Relaxed structures from a DFT study of one impact of a neutral 25 eV Ar atom on Si(100)-(2×1), with one F on each dimer atom; incident along the normal, on a line that passes 1.28 Å from F 1.5 Å above the top and 1.26 Å from Si at the top

They can include metastable forms, forms that only their symmetry keeps from distorting, and reference structures, such as a clean host or a free molecule. Many lattices were held, and may come from another functional. Learned potentials proposed many of the starting structures, and made any amorphous part.

A slab after an impact (16 F, 32 H and 144 Si atoms), relaxed in r2SCAN with the first 64 atoms held:
192
Lattice="10.8715 10.8715 0 -10.8715 10.8715 0 0 0 27.2" pbc="T T F"
H 0.805 0.805 2.004
H 1.912 1.912 2.004
H -1.914 3.522 2
H 3.523 3.523 2.004
H -0.804 4.632 2
H 4.63 4.63 2.004
H -4.63 6.241 2.004
H 0.804 6.24 2
H 6.241 6.241 2.004
H -3.523 7.348 2.004
H 1.914 7.35 2
H 7.348 7.348 2.004
H -7.35 8.957 2
H -1.912 8.959 2.004
H 3.522 8.957 2
H 8.959 8.959 2.004
H -6.24 10.068 2
H -0.806 10.066 2.004
H 4.632 10.068 2
H 10.066 10.066 2.004
H -4.632 11.675 2
H 0.805 11.677 2.004
H 6.24 11.675 2
H -3.522 12.786 2
H 1.912 12.784 2.004
H 7.35 12.786 2
H -1.914 14.393 2
H 3.523 14.395 2.004
H -0.804 15.503 2
H 4.63 15.502 2.004
H 0.804 17.111 2
H 1.914 18.221 2
Si 0 0 2.927
Si -2.718 2.718 2.927
Si 2.718 2.718 2.927
Si -5.436 5.436 2.927
Si 0 5.436 2.927
Si 5.436 5.436 2.927
Si -8.154 8.154 2.927
Si -2.718 8.154 2.927
Si 2.718 8.154 2.927
Si 8.154 8.154 2.927
Si -5.436 10.872 2.927
Si 0 10.872 2.927
Si 5.436 10.872 2.927
Si -2.718 13.589 2.927
Si 2.718 13.589 2.927
Si 0 16.307 2.927
Si -1.359 1.359 4.286
Si -4.077 4.077 4.286
Si 1.359 4.077 4.286
Si -6.795 6.795 4.286
Si -1.359 6.795 4.286
Si 4.077 6.795 4.286
Si -9.513 9.513 4.286
Si -4.077 9.513 4.286
Si 1.359 9.513 4.286
Si 6.795 9.513 4.286
Si -6.795 12.231 4.286
Si -1.359 12.231 4.286
Si 4.077 12.231 4.286
Si -4.077 14.948 4.286
Si 1.359 14.948 4.286
Si -1.359 17.666 4.286
Si -2.721 5.438 5.629
Si 0 8.154 5.631
Si 5.438 8.153 5.647
Si -8.154 10.871 5.631
Si 2.715 10.871 5.632
Si 8.153 10.87 5.646
Si -5.436 13.589 5.631
Si 0 13.59 5.65
Si 5.434 13.593 5.631
Si -2.718 16.305 5.631
Si 0.002 19.024 5.631
Si 0 2.718 5.651
Si 2.718 5.434 5.651
Si -5.437 8.155 5.651
Si -2.719 10.871 5.651
Si 2.716 16.307 5.65
Si -1.375 4.09 6.992
Si -4.069 6.784 6.999
Si 1.347 6.805 6.996
Si -6.807 9.525 7
Si -1.351 9.5 6.999
Si 4.067 9.522 6.991
Si -9.502 12.217 6.997
Si -4.091 12.239 7
Si 1.363 12.217 7
Si 6.78 12.239 6.989
Si -6.785 14.933 6.999
Si 4.085 14.941 7
Si -1.372 14.954 6.999
Si -4.066 17.654 6.994
Si 1.349 17.676 7.001
Si -1.351 20.369 6.992
Si -0.028 5.457 8.35
Si 2.706 8.169 8.348
Si 5.409 10.895 8.347
Si 8.127 13.606 8.34
Si -5.417 16.287 8.35
Si 0.015 21.718 8.347
Si -5.422 5.422 8.362
Si -2.7 8.13 8.358
Si -8.172 8.174 8.361
Si 0.012 10.848 8.362
Si -5.462 10.895 8.363
Si -8.133 13.562 8.359
Si -2.742 13.604 8.36
Si 2.737 13.564 8.353
Si -0.028 16.329 8.354
Si -2.699 19.002 8.352
Si 1.346 4.069 9.631
Si 4.076 6.787 9.643
Si -4.084 9.507 9.645
Si 6.79 9.515 9.627
Si 9.504 12.226 9.628
Si 1.351 14.942 9.631
Si -6.789 6.81 9.667
Si -1.383 12.211 9.662
Si -1.363 6.792 9.783
Si 1.373 9.51 9.767
Si -6.798 12.227 9.798
Si 4.072 12.224 9.781
Si 6.784 14.93 9.765
Si -4.081 14.953 9.774
Si -1.365 17.665 9.784
Si 1.348 20.38 9.774
Si -0.008 2.705 10.956
Si 2.712 5.421 10.961
Si -5.42 8.172 11.013
Si 5.439 8.151 10.961
Si -2.746 10.841 11.006
Si 8.148 10.867 10.954
Si -0.007 13.579 10.96
Si 2.71 16.3 10.962
Si -2.725 5.403 11.146
Si 0.025 8.147 11.148
Si -8.17 10.856 11.17
Si 2.72 10.861 11.171
Si -5.429 13.601 11.17
Si 5.431 13.579 11.169
Si -2.724 16.302 11.171
Si -0.005 19.022 11.171
Si 1.299 1.41 12.434
Si -1.318 4.003 12.423
Si 4.013 4.124 12.438
Si 1.41 6.725 12.426
Si -4.134 6.796 12.432
Si 6.735 6.846 12.434
Si 4.132 9.445 12.435
Si -1.373 9.556 12.429
Si 9.453 9.566 12.426
Si 6.843 12.163 12.43
Si 1.3 12.276 12.428
Si -1.309 14.884 12.43
Si 4.011 14.99 12.429
Si 1.402 17.598 12.434
Si -6.767 9.451 12.467
Si -4.028 12.186 12.456
Si 2.19 3.227 13.627
Si 0.481 4.924 13.61
Si 4.91 5.952 13.575
Si 3.215 7.633 13.626
Si -2.992 8.415 13.64
Si 7.652 8.652 13.627
Si 5.937 10.353 13.627
Si -0.501 11.375 13.637
Si 10.364 11.369 13.623
Si -2.211 13.084 13.642
Si 8.648 13.07 13.626
Si 2.204 14.08 13.625
Si 0.495 15.788 13.626
Si 4.915 16.789 13.634
Si 3.203 18.496 13.643
Si -5.506 10.932 13.786
F -6.565 11.999 14.362
F 0.106 5.282 15.135
F -2.528 7.955 15.106
F 2.811 8.008 15.139
F 8.037 8.297 15.15
F -4.885 10.315 15.128
F 5.556 10.706 15.15
F 10.74 10.989 15.141
F 8.267 13.427 15.147
F 2.564 13.693 15.144
F 0.109 16.141 15.148
F 2.474 2.936 15.179
F -0.138 11.004 15.158
F -2.587 13.457 15.162
F 5.279 16.401 15.151
F 2.814 18.847 15.163
